Relaxed structures: Pnma Sb2Se3(100) on P63mc PbI2(0001) [4H polytype]

2 cells of Sb2Se3(100) on 5 of PbI2(0001), with [010] along [1-100]; the film is strained by −0.9% and −1.8% in the plane and +1.6% along its normal. The learned potential PET-MAD placed the film on the substrate, for up to three pairs of terminations. DFT then relaxed up to 6 Å on each side of the interface, with the rest of the substrate held and the rest of the film rigid, and the same atoms of each slab alone.

The interface (40 I, 20 Pb, 32 Sb and 48 Se atoms), relaxed in r2SCAN+rVV10:
140
Lattice="0 7.915 0 -11.4243 -3.9575 0 0 0 64.8" pbc="T T F"
I -6.857 -1.323 6.639
I -9.142 2.634 6.639
I -4.572 2.634 6.639
I -0.002 2.634 6.639
I -2.287 6.591 6.639
Pb -9.14 -2.643 8.524
Pb -6.855 1.314 8.524
Pb -2.286 1.314 8.524
Pb -4.57 5.272 8.524
Pb -0.001 5.272 8.524
I -9.143 -0.005 10.402
I -4.574 -0.005 10.402
I -6.858 3.953 10.402
I -2.289 3.953 10.402
I -0.004 7.91 10.402
I -9.139 -2.638 13.73
I -6.855 1.319 13.73
I -2.285 1.319 13.73
I -4.57 5.277 13.73
I 0 5.277 13.73
Pb -6.855 -1.319 15.612
Pb -9.139 2.638 15.612
Pb -4.57 2.638 15.612
Pb 0 2.638 15.612
Pb -2.285 6.596 15.612
I -9.139 0 17.493
I -4.57 0 17.493
I 0 0 17.493
I -6.855 3.957 17.493
I -2.285 3.958 17.493
I -6.855 -1.319 20.791
I -9.139 2.638 20.791
I -4.57 2.638 20.791
I 0 2.638 20.791
I -2.285 6.596 20.791
Pb -9.139 -2.638 22.673
Pb -6.855 1.319 22.673
Pb -2.285 1.319 22.673
Pb -4.57 5.277 22.673
Pb 0 5.277 22.673
I -9.139 0 24.554
I -4.57 0 24.554
I 0 0 24.554
I -6.855 3.957 24.554
I -2.285 3.958 24.554
I -4.577 5.316 27.841
I -9.122 -2.705 27.87
I -11.347 1.343 27.883
I -6.867 1.322 27.891
I -2.259 1.372 27.851
Pb -11.385 -1.325 29.743
Pb -6.872 -1.319 29.737
Pb -4.545 2.682 29.714
Pb -2.249 6.604 29.694
Pb -9.117 2.635 29.828
I -4.587 0.02 31.521
I -2.227 3.984 31.546
I -0.019 0.01 31.624
I -9.117 -0.025 31.703
I -6.79 3.975 31.708
Se -3.483 2.01 34.589
Se -3.482 5.969 34.59
Sb -5.19 0.032 35.431
Sb -5.19 3.99 35.449
Se -0.463 3.988 35.419
Se -0.473 0.03 35.451
Se -7.221 -1.949 36.607
Se -7.222 2.009 36.607
Sb -1.718 2.018 36.703
Sb -1.719 5.957 36.704
Sb -9.402 0.033 37.579
Sb -9.405 3.991 37.583
Se -4.2 0.031 37.807
Se -4.197 3.988 37.825
Se -10.854 -1.944 38.716
Se -10.852 2.008 38.717
Sb -6.097 -1.951 38.948
Sb -6.098 2.006 38.948
Se -7.93 0.029 39.775
Se -7.929 3.987 39.778
Se -2.222 2.016 40.7
Se -2.222 5.974 40.7
Sb -0.429 0.056 41.497
Sb -0.429 4.014 41.497
Se -5.13 0.045 41.698
Se -5.13 4.002 41.698
Se -9.931 -1.943 42.634
Se -9.931 2.014 42.634
Sb -3.764 2.023 42.898
Sb -3.764 5.981 42.898
Sb -7.646 0.049 43.615
Sb -7.646 4.007 43.615
Se -1.5 0.053 43.876
Se -1.5 4.01 43.876
Se -6.295 -1.931 44.826
Se -6.295 2.027 44.826
Sb -10.987 -1.938 45.022
Sb -10.987 2.019 45.022
Se -9.198 0.057 45.812
Se -9.198 4.014 45.812
Se -3.484 2.039 46.791
Se -3.484 5.996 46.791
Sb -5.272 0.042 47.595
Sb -5.272 3.999 47.595
Se -0.576 0.047 47.792
Se -0.576 4.005 47.792
Se -7.205 -1.928 48.731
Se -7.205 2.029 48.731
Sb -1.941 2.031 48.988
Sb -1.941 5.988 48.988
Sb -9.482 0.046 49.713
Sb -9.482 4.003 49.713
Se -4.208 0.035 49.978
Se -4.208 3.992 49.978
Se -10.838 -1.934 50.916
Se -10.838 2.024 50.916
Sb -6.143 -1.93 51.113
Sb -6.143 2.027 51.113
Se -7.931 0.038 51.909
Se -7.931 3.995 51.909
Se -2.222 2.016 52.884
Se -2.222 5.974 52.884
Sb -0.401 0.037 53.725
Sb -0.401 3.995 53.725
Se -5.179 0.036 53.955
Se -5.179 3.994 53.955
Se -9.915 -1.944 54.85
Se -9.915 2.013 54.85
Sb -3.706 2.016 55.083
Sb -3.706 5.973 55.083
Sb -7.431 0.039 56.023
Se -1.552 0.032 56.045
Sb -7.431 3.996 56.023
Se -1.552 3.99 56.045
Sb -10.907 -1.939 57.229
Sb -10.907 2.018 57.229
Se -6.179 -1.943 57.282
Se -6.179 2.015 57.282
Se -9.23 0.038 58.132
Se -9.23 3.995 58.132

The strained slab of Pnma Sb2Se3(100) alone (32 Sb and 48 Se atoms), relaxed in r2SCAN+rVV10:
80
Lattice="0 7.915 0 -11.4243 -3.9575 0 0 0 38.4" pbc="T T F"
Se -3.481 2.018 7.411
Se -3.48 5.975 7.409
Sb -5.161 0.039 8.299
Se -0.442 0.037 8.252
Sb -5.161 3.998 8.3
Se -0.441 3.994 8.252
Se -7.209 -1.941 9.485
Se -7.208 2.016 9.485
Sb -1.685 2.015 9.517
Sb -1.685 5.973 9.516
Sb -9.384 0.041 10.445
Sb -9.384 3.998 10.445
Se -4.178 0.038 10.674
Se -4.177 3.996 10.675
Se -10.854 -1.94 11.562
Se -10.854 2.018 11.562
Sb -6.08 -1.944 11.815
Sb -6.081 2.014 11.815
Se -7.916 0.037 12.643
Se -7.916 3.994 12.643
Se -2.194 2.026 13.582
Se -2.194 5.983 13.582
Sb -0.401 0.066 14.379
Sb -0.401 4.023 14.379
Se -5.102 0.054 14.58
Se -5.102 4.012 14.58
Se -9.903 -1.934 15.515
Se -9.903 2.024 15.515
Sb -3.736 2.033 15.779
Sb -3.736 5.99 15.779
Sb -7.618 0.059 16.497
Sb -7.618 4.016 16.497
Se -1.472 0.062 16.758
Se -1.472 4.02 16.758
Se -6.267 -1.921 17.708
Se -6.267 2.036 17.708
Sb -10.959 -1.929 17.904
Sb -10.959 2.028 17.904
Se -9.17 0.066 18.694
Se -9.17 4.024 18.694
Se -3.456 2.048 19.673
Se -3.456 6.006 19.673
Sb -5.244 0.051 20.477
Sb -5.244 4.009 20.477
Se -0.548 0.056 20.673
Se -0.548 4.014 20.673
Se -7.177 -1.919 21.613
Se -7.177 2.039 21.613
Sb -1.913 2.04 21.87
Sb -1.913 5.998 21.87
Sb -9.454 0.055 22.594
Sb -9.454 4.013 22.594
Se -4.18 0.044 22.86
Se -4.18 4.002 22.86
Se -10.81 -1.925 23.798
Se -10.81 2.033 23.798
Sb -6.115 -1.921 23.995
Sb -6.115 2.037 23.995
Se -7.904 0.047 24.791
Se -7.904 4.005 24.791
Se -2.194 2.026 25.766
Se -2.194 5.983 25.766
Sb -0.373 0.047 26.606
Sb -0.373 4.004 26.606
Se -5.151 0.045 26.837
Se -5.151 4.003 26.837
Se -9.887 -1.935 27.732
Se -9.887 2.022 27.732
Sb -3.678 2.025 27.965
Sb -3.678 5.983 27.965
Sb -7.403 0.048 28.904
Se -1.524 0.042 28.927
Sb -7.403 4.006 28.904
Se -1.524 3.999 28.927
Sb -10.879 -1.93 30.111
Sb -10.879 2.028 30.111
Se -6.151 -1.933 30.163
Se -6.151 2.024 30.163
Se -9.202 0.047 31.013
Se -9.202 4.005 31.013
